Relaxed structures: P63mc CdS(10-10) on P42/mnm MgF2(110)

3 cells of CdS(10-10) on 4 of MgF2(110), with [0001] along [1-10]; the film is strained by −2.7% and −4.1% in the plane and +4.0% along its normal. The learned potential PET-MAD placed the film on the substrate, for up to three pairs of terminations. DFT then relaxed up to 6 Å on each side of the interface, with the rest of the substrate held and the rest of the film rigid, and the same atoms of each slab alone.

The interface (36 Cd, 96 F, 48 Mg and 36 S atoms), relaxed in r2SCAN+rVV10:
216
Lattice="0 6.4861 0 -12.1067 0 0 0 0 53.76" pbc="T T F"
F -9.083 0.006 6.535
F -6.056 0.006 6.535
F -3.029 0.006 6.535
F -0.003 0.006 6.535
Mg -10.595 0.001 7.686
Mg -7.568 0.001 7.686
Mg -4.542 0.001 7.686
Mg -1.515 0.001 7.686
F -10.592 2.018 7.734
F -7.565 2.018 7.734
F -4.538 2.018 7.734
F -1.512 2.018 7.734
F -10.591 4.469 7.722
F -7.565 4.469 7.722
F -4.538 4.469 7.722
F -1.511 4.469 7.722
Mg -12.105 3.244 7.941
Mg -9.078 3.244 7.941
Mg -6.052 3.244 7.941
Mg -3.025 3.244 7.941
F -9.082 6.482 9.092
F -6.055 6.482 9.092
F -3.029 6.482 9.092
F -0.002 6.482 9.092
F -9.08 3.248 9.848
F -6.053 3.248 9.848
F -3.027 3.248 9.848
F 0 3.248 9.848
Mg -9.08 0 11.065
Mg -6.053 0 11.065
Mg -3.026 0 11.065
Mg 0 0 11.065
F -10.593 1.288 11.098
F -7.566 1.288 11.098
F -4.54 1.288 11.098
F -1.513 1.288 11.098
Mg -10.593 3.245 11.145
Mg -7.567 3.245 11.145
Mg -4.54 3.245 11.145
Mg -1.513 3.245 11.145
F -10.593 5.201 11.103
F -7.566 5.201 11.103
F -4.539 5.201 11.103
F -1.513 5.201 11.103
F -9.08 3.243 12.396
F -6.053 3.243 12.396
F -3.027 3.243 12.396
F 0 3.243 12.396
F -9.08 0 13.079
F -6.053 0 13.079
F -3.027 0 13.079
F 0 0 13.079
Mg -10.593 0 14.359
Mg -7.567 0 14.359
Mg -4.54 0 14.359
Mg -1.513 0 14.359
F -10.593 1.963 14.359
F -7.567 1.963 14.359
F -4.54 1.963 14.359
F -1.513 1.963 14.359
Mg -9.08 3.243 14.359
Mg -6.053 3.243 14.359
Mg -3.027 3.243 14.359
Mg 0 3.243 14.359
F -10.593 4.523 14.359
F -7.567 4.523 14.359
F -4.54 4.523 14.359
F -1.513 4.523 14.359
F -9.08 0 15.639
F -6.053 0 15.639
F -3.027 0 15.639
F 0 0 15.639
F -9.08 3.243 16.322
F -6.053 3.243 16.322
F -3.027 3.243 16.322
F 0 3.243 16.322
Mg -9.08 0 17.602
Mg -6.053 0 17.602
Mg -3.027 0 17.602
Mg 0 0 17.602
F -10.593 1.28 17.602
F -7.567 1.28 17.602
F -4.54 1.28 17.602
F -1.513 1.28 17.602
Mg -10.593 3.243 17.602
Mg -7.567 3.243 17.602
Mg -4.54 3.243 17.602
Mg -1.513 3.243 17.602
F -10.593 5.206 17.602
F -7.567 5.206 17.602
F -4.54 5.206 17.602
F -1.513 5.206 17.602
F -9.08 3.243 18.882
F -6.053 3.243 18.882
F -3.027 3.243 18.882
F 0 3.243 18.882
F -9.08 0 19.565
F -6.053 0 19.565
F -3.027 0 19.565
F 0 0 19.565
Mg -1.512 0 20.839
F -10.581 1.96 20.846
F -4.552 1.96 20.845
F -1.513 1.965 20.845
Mg -12.098 3.244 20.832
Mg -3.035 3.244 20.831
F -10.58 4.526 20.842
F -4.553 4.526 20.841
F -1.513 4.522 20.841
Mg -10.578 0 20.856
Mg -4.556 0 20.853
F -7.567 1.958 20.868
Mg -9.076 3.242 20.874
Mg -6.057 3.243 20.873
F -7.567 4.526 20.865
Mg -7.567 6.485 20.887
F -12.092 6.484 22.112
F -3.04 6.484 22.107
F -9.079 6.484 22.197
F -6.054 6.484 22.195
F -12.072 3.252 22.776
F -3.059 3.252 22.774
F -9.074 3.245 22.855
F -6.059 3.245 22.854
F -1.515 1.282 23.946
Mg -1.514 3.252 23.998
F -1.516 5.207 23.969
Mg -2.994 0.003 24.052
Mg -0.035 0.002 24.063
F -10.643 1.265 24.15
F -4.49 1.266 24.139
Mg -10.629 3.246 24.141
Mg -4.502 3.246 24.137
F -4.476 5.218 24.146
Mg -7.565 3.244 24.194
F -10.656 5.218 24.153
F -7.564 5.223 24.238
Mg -9.106 6.476 24.215
Mg -6.024 6.476 24.212
F -7.564 1.258 24.255
F -2.931 3.187 25.334
F -0.097 3.192 25.335
F -9.133 3.25 25.396
F -5.995 3.249 25.395
S -1.484 0.037 26.74
S -9.53 0.007 26.849
S -5.555 0.009 26.845
Cd -1.495 2.484 27.192
Cd -9.574 2.392 27.469
Cd -5.517 2.394 27.464
Cd -11.599 5.886 28.195
Cd -3.483 5.888 28.19
Cd -7.541 5.874 28.257
S -11.618 3.371 28.459
S -7.545 3.364 28.508
S -3.475 3.373 28.458
S -11.574 0.082 30.671
S -7.538 0.082 30.708
S -3.503 0.081 30.668
Cd -11.578 2.592 30.843
Cd -3.498 2.592 30.842
Cd -7.538 2.582 30.88
S -9.556 3.376 32.099
S -5.52 3.376 32.099
S -1.485 3.376 32.099
Cd -9.556 5.891 32.062
Cd -5.521 5.891 32.062
Cd -1.485 5.891 32.062
S -9.556 0.134 34.479
S -5.521 0.134 34.479
S -1.485 0.134 34.479
Cd -9.556 2.649 34.517
Cd -5.52 2.649 34.517
Cd -1.484 2.649 34.517
S -11.574 3.376 35.835
S -7.538 3.376 35.835
S -3.502 3.376 35.835
Cd -11.574 5.891 35.797
Cd -7.538 5.891 35.797
Cd -3.503 5.891 35.797
S -11.574 0.134 38.214
S -7.539 0.134 38.214
S -3.503 0.134 38.214
Cd -11.573 2.649 38.252
Cd -7.538 2.649 38.252
Cd -3.502 2.649 38.252
Cd -9.556 5.891 39.533
Cd -5.521 5.891 39.533
Cd -1.485 5.891 39.533
S -9.556 3.376 39.57
S -5.52 3.376 39.57
S -1.485 3.376 39.57
S -9.556 0.134 41.95
S -5.521 0.134 41.95
S -1.485 0.134 41.95
Cd -9.556 2.649 41.988
Cd -5.52 2.649 41.988
Cd -1.484 2.649 41.988
Cd -11.574 5.819 43.185
Cd -7.538 5.819 43.185
Cd -3.503 5.819 43.185
S -11.573 3.311 43.357
S -7.538 3.311 43.357
S -3.502 3.311 43.357
S -11.572 0.095 45.597
S -7.536 0.095 45.597
S -3.501 0.095 45.597
Cd -11.572 2.631 45.86
Cd -7.536 2.631 45.86
Cd -3.501 2.631 45.86
Cd -9.554 5.413 46.393
Cd -5.518 5.413 46.393
Cd -1.483 5.413 46.393
S -9.555 3.173 47.236
S -5.519 3.173 47.236
S -1.484 3.173 47.236

The strained slab of P63mc CdS(10-10) alone (36 Cd and 36 S atoms), relaxed in r2SCAN+rVV10:
72
Lattice="0 6.4861 0 -12.1067 0 0 0 0 33.6" pbc="T T F"
S -9.552 6.414 6.589
S -5.517 6.414 6.589
S -1.481 6.414 6.589
Cd -9.551 2.169 7.43
Cd -5.515 2.169 7.43
Cd -1.48 2.169 7.43
Cd -11.569 5.873 7.965
Cd -7.534 5.873 7.965
Cd -3.498 5.873 7.965
S -11.569 3.337 8.227
S -7.534 3.337 8.227
S -3.498 3.337 8.227
S -11.572 0.065 10.47
S -7.536 0.065 10.47
S -3.5 0.065 10.47
Cd -11.571 2.574 10.638
Cd -7.536 2.574 10.638
Cd -3.5 2.574 10.638
Cd -9.554 5.889 11.837
Cd -5.519 5.889 11.837
Cd -1.483 5.889 11.837
S -9.554 3.374 11.874
S -5.518 3.374 11.874
S -1.482 3.374 11.874
S -9.554 0.131 14.254
S -5.519 0.131 14.254
S -1.483 0.131 14.254
Cd -9.553 2.646 14.292
Cd -5.518 2.646 14.292
Cd -1.482 2.646 14.292
S -11.571 3.374 15.61
S -7.536 3.374 15.61
S -3.5 3.374 15.61
Cd -11.572 5.889 15.573
Cd -7.536 5.889 15.573
Cd -3.501 5.889 15.573
S -11.572 0.131 17.989
S -7.536 0.131 17.989
S -3.501 0.131 17.989
Cd -11.571 2.646 18.027
Cd -7.536 2.646 18.027
Cd -3.5 2.646 18.027
S -9.554 3.374 19.345
S -5.518 3.374 19.345
S -1.482 3.374 19.345
Cd -9.554 5.889 19.308
Cd -5.519 5.889 19.308
Cd -1.483 5.889 19.308
S -9.554 0.131 21.725
S -5.519 0.131 21.725
S -1.483 0.131 21.725
Cd -9.553 2.646 21.763
Cd -5.518 2.646 21.763
Cd -1.482 2.646 21.763
Cd -11.572 5.817 22.96
Cd -7.536 5.817 22.96
Cd -3.5 5.817 22.96
S -11.571 3.308 23.132
S -7.535 3.308 23.132
S -3.5 3.308 23.132
S -11.57 0.093 25.372
S -7.534 0.093 25.372
S -3.499 0.093 25.372
Cd -11.57 2.629 25.636
Cd -7.534 2.629 25.636
Cd -3.499 2.629 25.636
Cd -9.552 5.411 26.169
Cd -5.516 5.411 26.169
Cd -1.48 5.411 26.169
S -9.552 3.171 27.011
S -5.517 3.171 27.011
S -1.481 3.171 27.011
